Relaxed structures from a DFT study of gaseous TiCpCl2; name: dichloro(cyclopentadienyl)titanium

They can include metastable forms and fragments. An ion may have rearranged or come apart. Learned potentials proposed many of the starting structures.

The neutral form of TiCpCl2 (5 C, 2 Cl, 5 H and 1 Ti atoms, doublet), relaxed in ωB97X-D3(BJ):
13
pbc="F F F"
Ti -0.802 -1.06 -0.093
C -0.354 0.994 0.876
C -0.411 1.205 -0.527
C 0.638 0.468 -1.128
C 1.353 -0.201 -0.1
C 0.747 0.135 1.139
H -1.033 1.413 1.618
H -1.167 1.784 -1.058
H 0.827 0.386 -2.198
H 2.206 -0.865 -0.238
H 1.039 -0.247 2.117
Cl -0.894 -2.673 1.447
Cl -2.148 -1.339 -1.854

The cation of TiCpCl2 (5 C, 2 Cl, 5 H and 1 Ti atoms, charge +1, singlet), relaxed in ωB97X-D3(BJ):
13
pbc="F F F"
Ti -0.399 -0.902 0.86
C -0.877 0.983 -0.317
C 0.285 1.256 0.473
C 1.312 0.39 0.042
C 0.79 -0.418 -1.018
C -0.548 -0.019 -1.266
H -1.852 1.466 -0.209
H 0.35 1.972 1.294
H 2.313 0.319 0.471
H 1.33 -1.208 -1.546
H -1.223 -0.454 -2.004
Cl 0.336 -0.959 2.873
Cl -1.817 -2.426 0.348

The anion of TiCpCl2 (5 C, 2 Cl, 5 H and 1 Ti atoms, charge -1, triplet), relaxed in ωB97X-D3(BJ):
13
pbc="F F F"
Ti -0.374 -0.93 0.901
C 0.213 1.298 0.431
C 1.3 0.468 0.036
C 0.862 -0.343 -1.047
C -0.491 -0.011 -1.316
C -0.896 0.999 -0.407
H 0.221 2.011 1.257
H 2.285 0.441 0.504
H 1.451 -1.099 -1.568
H -1.135 -0.508 -2.043
H -1.888 1.45 -0.35
Cl 0.305 -1.035 3.185
Cl -1.854 -2.742 0.416
